Relaxed structures from a DFT study of SiH adsorbed on Ru(0001) precovered with 11.8 O per nm²

They can include metastable forms and reference structures, such as a clean host or a free molecule. Learned potentials proposed many of the starting structures, and made any amorphous part.

A slab (HO12Ru64Si), relaxed in rev-vdW-DF2 with the first 32 atoms held:
78
Lattice="10.8425 0 0 -5.4212 9.3898 0 0 0 22.5" pbc="T T F"
Ru 0 1.565 6
Ru 2.711 1.565 6
Ru 5.421 1.565 6
Ru 8.132 1.565 6
Ru -1.355 3.912 6
Ru 1.355 3.912 6
Ru 4.066 3.912 6
Ru 6.777 3.912 6
Ru -2.711 6.26 6
Ru 0 6.26 6
Ru 2.711 6.26 6
Ru 5.421 6.26 6
Ru -4.066 8.607 6
Ru -1.355 8.607 6
Ru 1.355 8.607 6
Ru 4.066 8.607 6
Ru 1.355 0.783 8.138
Ru 4.066 0.783 8.138
Ru 6.777 0.783 8.138
Ru 9.487 0.783 8.138
Ru 0 3.13 8.138
Ru 2.711 3.13 8.138
Ru 5.421 3.13 8.138
Ru 8.132 3.13 8.138
Ru -1.355 5.477 8.138
Ru 1.355 5.477 8.138
Ru 4.066 5.477 8.138
Ru 6.777 5.477 8.138
Ru -2.711 7.825 8.138
Ru 0 7.825 8.138
Ru 2.711 7.825 8.138
Ru 5.421 7.825 8.138
Ru 1.375 3.921 10.212
Ru 6.748 3.929 10.236
Ru 0.005 6.264 10.248
Ru 1.354 8.601 10.248
Ru 4.068 8.586 10.212
Ru -0.008 1.569 10.279
Ru 2.709 1.583 10.264
Ru 5.415 1.583 10.262
Ru 8.133 1.568 10.286
Ru -1.358 3.909 10.285
Ru 4.06 3.901 10.265
Ru -2.73 6.257 10.262
Ru 2.696 6.268 10.311
Ru 5.429 6.27 10.265
Ru -4.083 8.6 10.264
Ru -1.355 8.607 10.297
Ru 1.347 0.787 12.415
Ru 6.78 0.789 12.421
Ru 9.483 0.815 12.427
Ru -0.03 3.117 12.426
Ru 8.165 3.111 12.429
Ru -1.359 5.471 12.42
Ru 1.356 5.473 12.413
Ru 4.03 5.498 12.418
Ru 2.715 7.827 12.412
Ru 4.067 0.8 12.495
Ru 2.681 3.144 12.473
Ru 5.438 3.117 12.49
Ru 6.796 5.469 12.489
Ru -2.725 7.815 12.495
Ru 0.038 7.803 12.471
Ru 5.394 7.843 12.473
O 2.645 1.575 13.685
O 5.48 1.554 13.706
O 1.31 3.933 13.673
O 6.835 3.879 13.685
O 4.032 3.97 13.671
O -2.672 6.214 13.706
O 0.028 6.205 13.673
O 5.354 6.26 13.671
O -1.337 8.597 13.665
O 1.416 8.61 13.672
O 4.026 8.636 13.673
O -4.107 8.659 13.685
Si -1.347 2.343 14.197
H -1.353 2.348 15.69

A slab (HO12Ru64Si), relaxed in rev-vdW-DF2 with the first 32 atoms held:
78
Lattice="10.8425 0 0 -5.4212 9.3898 0 0 0 22.5" pbc="T T F"
Ru 0 1.565 6
Ru 2.711 1.565 6
Ru 5.421 1.565 6
Ru 8.132 1.565 6
Ru -1.355 3.912 6
Ru 1.355 3.912 6
Ru 4.066 3.912 6
Ru 6.777 3.912 6
Ru -2.711 6.26 6
Ru 0 6.26 6
Ru 2.711 6.26 6
Ru 5.421 6.26 6
Ru -4.066 8.607 6
Ru -1.355 8.607 6
Ru 1.355 8.607 6
Ru 4.066 8.607 6
Ru 1.355 0.783 8.138
Ru 4.066 0.783 8.138
Ru 6.777 0.783 8.138
Ru 9.487 0.783 8.138
Ru 0 3.13 8.138
Ru 2.711 3.13 8.138
Ru 5.421 3.13 8.138
Ru 8.132 3.13 8.138
Ru -1.355 5.477 8.138
Ru 1.355 5.477 8.138
Ru 4.066 5.477 8.138
Ru 6.777 5.477 8.138
Ru -2.711 7.825 8.138
Ru 0 7.825 8.138
Ru 2.711 7.825 8.138
Ru 5.421 7.825 8.138
Ru 2.701 1.58 10.246
Ru 5.422 1.587 10.246
Ru 1.373 3.931 10.234
Ru 6.752 3.927 10.234
Ru -2.729 6.248 10.246
Ru 0.011 6.251 10.246
Ru -4.084 8.608 10.246
Ru 1.369 8.602 10.246
Ru 4.059 8.583 10.234
Ru -0.006 1.568 10.282
Ru 8.13 1.569 10.285
Ru -1.36 3.912 10.285
Ru 4.066 3.904 10.286
Ru 2.693 6.27 10.285
Ru 5.428 6.264 10.285
Ru -1.36 8.61 10.319
Ru 1.372 0.773 12.403
Ru 4.064 0.752 12.412
Ru 6.756 0.77 12.402
Ru 9.488 0.82 12.428
Ru -0.032 3.111 12.428
Ru 8.159 3.115 12.435
Ru -1.354 5.502 12.402
Ru -2.685 7.842 12.412
Ru -0.026 7.84 12.411
Ru 2.685 3.112 12.489
Ru 5.444 3.116 12.492
Ru 1.327 5.468 12.492
Ru 4.061 5.48 12.49
Ru 6.801 5.465 12.491
Ru 2.705 7.855 12.492
Ru 5.424 7.856 12.489
O 2.699 1.503 13.672
O 5.431 1.503 13.671
O 1.282 3.87 13.7
O 4.063 3.9 13.687
O 6.846 3.873 13.705
O -2.652 6.283 13.671
O -0.061 6.282 13.675
O 2.698 6.268 13.692
O 5.43 6.269 13.686
O -4.018 8.649 13.672
O 1.306 8.649 13.675
O 4.066 8.692 13.7
Si -1.356 2.349 14.198
H -1.351 2.348 15.69

A slab (HO12Ru64Si), relaxed in rev-vdW-DF2 with the first 32 atoms held:
78
Lattice="10.8425 0 0 -5.4212 9.3898 0 0 0 22.5" pbc="T T F"
Ru 0 1.565 6
Ru 2.711 1.565 6
Ru 5.421 1.565 6
Ru 8.132 1.565 6
Ru -1.355 3.912 6
Ru 1.355 3.912 6
Ru 4.066 3.912 6
Ru 6.777 3.912 6
Ru -2.711 6.26 6
Ru 0 6.26 6
Ru 2.711 6.26 6
Ru 5.421 6.26 6
Ru -4.066 8.607 6
Ru -1.355 8.607 6
Ru 1.355 8.607 6
Ru 4.066 8.607 6
Ru 1.355 0.783 8.138
Ru 4.066 0.783 8.138
Ru 6.777 0.783 8.138
Ru 9.487 0.783 8.138
Ru 0 3.13 8.138
Ru 2.711 3.13 8.138
Ru 5.421 3.13 8.138
Ru 8.132 3.13 8.138
Ru -1.355 5.477 8.138
Ru 1.355 5.477 8.138
Ru 4.066 5.477 8.138
Ru 6.777 5.477 8.138
Ru -2.711 7.825 8.138
Ru 0 7.825 8.138
Ru 2.711 7.825 8.138
Ru 5.421 7.825 8.138
Ru 4.046 3.923 10.236
Ru 5.423 6.255 10.243
Ru -1.354 8.586 10.236
Ru -0.01 1.575 10.272
Ru 2.712 1.571 10.274
Ru 5.42 1.556 10.263
Ru 8.125 1.566 10.254
Ru -1.349 3.917 10.261
Ru 1.35 3.917 10.269
Ru 6.803 3.929 10.25
Ru -2.711 6.267 10.264
Ru -0.001 6.263 10.281
Ru 2.7 6.264 10.271
Ru -4.059 8.597 10.259
Ru 1.343 8.61 10.279
Ru 4.057 8.613 10.291
Ru 5.414 3.179 12.292
Ru 1.381 0.782 12.409
Ru 4.031 0.813 12.408
Ru 2.783 3.091 12.38
Ru 8.09 3.134 12.42
Ru 4.109 5.439 12.4
Ru 6.754 5.428 12.417
Ru 6.742 0.84 12.518
Ru 9.475 0.79 12.509
Ru 0.033 3.117 12.475
Ru -1.373 5.463 12.471
Ru 1.385 5.456 12.477
Ru 0.002 7.846 12.497
Ru 2.703 7.836 12.501
Ru 5.423 7.808 12.504
Ru -2.706 7.85 12.479
O 0.077 1.561 13.673
O 8.091 1.639 13.728
O 1.502 3.834 13.659
O -1.405 3.893 13.662
O 5.429 6.132 13.698
O -2.762 6.211 13.663
O -0.001 6.238 13.682
O 2.775 6.191 13.66
O 1.337 8.642 13.724
O 4.063 8.602 13.706
O -4.037 8.657 13.685
O -1.37 8.679 13.7
Si 5.091 1.95 14.172
H 5.138 1.664 15.639

A slab (HO12Ru64Si), relaxed in rev-vdW-DF2 with the first 32 atoms held:
78
Lattice="10.8425 0 0 -5.4212 9.3898 0 0 0 22.5" pbc="T T F"
Ru 0 1.565 6
Ru 2.711 1.565 6
Ru 5.421 1.565 6
Ru 8.132 1.565 6
Ru -1.355 3.912 6
Ru 1.355 3.912 6
Ru 4.066 3.912 6
Ru 6.777 3.912 6
Ru -2.711 6.26 6
Ru 0 6.26 6
Ru 2.711 6.26 6
Ru 5.421 6.26 6
Ru -4.066 8.607 6
Ru -1.355 8.607 6
Ru 1.355 8.607 6
Ru 4.066 8.607 6
Ru 1.355 0.783 8.138
Ru 4.066 0.783 8.138
Ru 6.777 0.783 8.138
Ru 9.487 0.783 8.138
Ru 0 3.13 8.138
Ru 2.711 3.13 8.138
Ru 5.421 3.13 8.138
Ru 8.132 3.13 8.138
Ru -1.355 5.477 8.138
Ru 1.355 5.477 8.138
Ru 4.066 5.477 8.138
Ru 6.777 5.477 8.138
Ru -2.711 7.825 8.138
Ru 0 7.825 8.138
Ru 2.711 7.825 8.138
Ru 5.421 7.825 8.138
Ru 1.37 3.926 10.23
Ru 6.753 3.921 10.231
Ru -4.075 8.609 10.246
Ru 1.36 8.605 10.249
Ru 4.06 8.582 10.246
Ru 0.002 1.573 10.251
Ru 2.708 1.577 10.268
Ru 5.416 1.581 10.27
Ru 8.124 1.573 10.254
Ru -1.359 3.909 10.287
Ru 4.063 3.907 10.283
Ru -2.732 6.256 10.268
Ru 0.016 6.256 10.268
Ru 2.695 6.26 10.264
Ru 5.425 6.257 10.262
Ru -1.358 8.611 10.294
Ru 9.488 0.775 12.313
Ru 1.305 0.766 12.417
Ru 6.826 0.767 12.416
Ru -0.041 3.099 12.428
Ru 8.171 3.102 12.431
Ru -1.354 5.46 12.416
Ru 2.744 7.871 12.42
Ru 5.388 7.872 12.417
Ru 4.065 0.786 12.495
Ru 2.676 3.114 12.485
Ru 5.451 3.114 12.487
Ru 1.331 5.451 12.484
Ru 4.062 5.504 12.465
Ru 6.799 5.453 12.483
Ru -2.728 7.823 12.504
Ru 0.019 7.823 12.504
O 2.63 1.541 13.677
O 5.502 1.54 13.677
O 1.276 3.86 13.698
O 4.064 3.92 13.672
O 6.852 3.863 13.696
O -2.676 6.205 13.684
O -0.035 6.204 13.687
O 2.724 6.326 13.662
O 5.405 6.327 13.657
O -1.355 8.612 13.696
O -4.171 8.656 13.697
O 1.463 8.659 13.698
Si 9.486 2.146 14.18
H 9.489 2.311 15.666
